Relaxed point defects in ScZr3O (Pm-3m)

Each is one defect in a periodic cell, named by the atoms that it adds and removes. Nearby atoms may have rearranged, and its site needn't be the most stable one. Unless it was free, the lattice is the bulk crystal's, which may come from another functional.

One interstitial O atom (O17Sc16Zr48), relaxed in r2SCAN with the lattice free:
81
Lattice="9.1021 0 9.0925 0 9.1021 9.0925 -18.2041 -18.2041 -18.1849" pbc="T T T"
Zr -15.896 -15.898 -13.636
Zr -13.645 -15.917 -11.373
Zr -15.915 -13.647 -11.373
Zr -11.394 -15.898 -9.111
Sc -13.645 -13.647 -9.098
Zr -15.896 -11.396 -9.111
Zr -11.364 -11.366 -9.102
Zr -9.094 -15.934 -6.827
Zr -11.362 -13.649 -6.827
Zr -13.647 -11.364 -6.827
O -11.371 -11.373 -6.827
Zr -9.094 -11.354 -6.827
Zr -15.932 -9.096 -6.827
Zr -11.352 -9.096 -6.827
Zr -6.836 -9.096 -6.827
Zr -9.094 -6.838 -6.827
Sc -9.094 -13.645 -4.554
Zr -11.364 -11.366 -4.552
Zr -6.823 -11.366 -4.552
Sc -13.643 -9.096 -4.554
Sc -9.094 -9.096 -4.554
Zr -11.364 -6.825 -4.552
Zr -6.823 -6.825 -4.552
Zr -9.094 -11.364 -2.278
O -6.82 -11.37 -2.282
Zr -4.543 -11.377 -2.281
Zr -11.362 -9.096 -2.278
Zr -6.826 -9.096 -2.278
O -11.368 -6.822 -2.282
Zr -9.094 -6.828 -2.278
O -6.82 -6.822 -2.282
Zr -4.543 -6.815 -2.281
Zr -11.375 -4.545 -2.281
Zr -6.813 -4.545 -2.281
Sc -4.541 -9.096 -0.008
Zr -6.794 -6.796 -0.018
Zr -2.262 -6.825 -0.01
Sc -9.094 -4.543 -0.008
Sc -4.543 -4.545 -0.006
Zr -6.823 -2.264 -0.01
Zr -2.292 -2.294 -0.018
Sc 0.008 0.006 0.029
O -6.827 -6.83 2.265
Zr -4.545 -6.828 2.265
O -2.269 -6.818 2.265
Zr -6.826 -4.547 2.265
Zr -2.26 -4.543 2.265
O -6.816 -2.271 2.265
Zr -4.541 -2.262 2.265
O -2.258 -2.26 2.265
Zr 0.008 -2.257 2.265
Zr -2.255 0.006 2.265
O 0.008 0.006 2.265
Sc -4.543 -4.545 4.536
Sc 0.008 -4.547 4.538
Zr -2.292 -2.294 4.549
Zr 2.309 -2.294 4.549
Sc -4.545 0.006 4.538
Sc 0.008 0.006 4.501
Zr -2.292 2.306 4.549
O -2.266 -2.268 6.813
Zr 0.008 -2.262 6.808
O 2.282 -2.268 6.813
Zr 4.559 -2.275 6.812
Zr -2.26 0.006 6.808
Zr 2.277 0.006 6.808
O -2.266 2.28 6.813
Zr 0.008 2.274 6.808
O 2.282 2.28 6.813
Zr -2.273 4.557 6.812
Sc 0.008 0.006 9.085
Sc 4.557 0.006 9.085
Zr 2.279 2.277 9.083
Sc 0.008 4.555 9.085
O 2.286 2.284 11.358
Zr 4.561 2.274 11.358
O 6.844 2.272 11.358
Zr 2.276 4.559 11.358
O 2.275 6.842 11.358
Sc 4.559 4.557 13.629
O 6.836 6.834 15.903
